Relaxed crystal structures

KBaBi2O6 (I-42m), relaxed in r2SCAN+rVV10:
{"group": "I-42m", "cell": {"a": 6.002, "c": 8.538}, "sites": [["K", "2a", 0, 0, 0], ["Ba", "2b", 0, 0, 0.5], ["Bi", "4d", 0, 0.5, 0.25], ["O", "4c", 0, 0.5, 0], ["O", "8i", 0.2231, 0.2231, 0.2525]]}

BaMgBi2 (I4/mmm), relaxed in LDA:
{"group": "I4/mmm", "cell": {"a": 4.6, "c": 24.186}, "sites": [["Ba", "4e", 0, 0, 0.1134], ["Mg", "4d", 0, 0.5, 0.25], ["Bi", "4c", 0, 0.5, 0], ["Bi", "4e", 0, 0, 0.3252]]}

LiBaBiTe (I4/mmm), relaxed in r2SCAN+rVV10:
{"group": "I4/mmm", "cell": {"a": 4.584, "c": 24.127}, "sites": [["Ba", "4e", 0, 0, 0.1169], ["Li", "4d", 0, 0.5, 0.25], ["Bi", "4c", 0, 0.5, 0], ["Te", "4e", 0, 0, 0.3171]]}

LiBaBiTe (Imm2), relaxed in r2SCAN+rVV10:
{"group": "Imm2", "cell": {"a": 4.582, "b": 24.107, "c": 4.603}, "sites": [["Ba", "4d", 0, 0.1169, 0], ["Te", "4d", 0, 0.317, 0.0004], ["Li", "4d", 0, 0.2501, 0.5004], ["Bi", "2a", 0, 0, 0.5067], ["Bi", "2b", 0, 0.5, 0.4741]]}
